Relaxed crystal structures

SrCu3Sn4O12 (Im-3), relaxed in r2SCANh:
{"group": "Im-3", "cell": {"a": 7.669}, "sites": [["Sr", "2a", 0, 0, 0], ["Cu", "6b", 0, 0.5, 0.5], ["Sn", "8c", 0.25, 0.25, 0.25], ["O", "24g", 0, 0.1732, 0.3097]]}

Sr2Cu(BO3)2 (P21/c), relaxed in r2SCAN+U:
{"group": "P2_1/c", "cell": {"a": 5.724, "b": 8.828, "c": 6.018, "beta": 116.71}, "sites": [["Sr", "4e", 0.3291, 0.1049, 0.6606], ["Cu", "2a", 0, 0, 0], ["B", "4e", 0.1965, 0.748, 0.34], ["O", "4e", 0.0365, 0.1868, 0.1853], ["O", "4e", 0.2059, 0.5943, 0.8193], ["O", "4e", 0.4107, 0.6626, 0.3852]]}
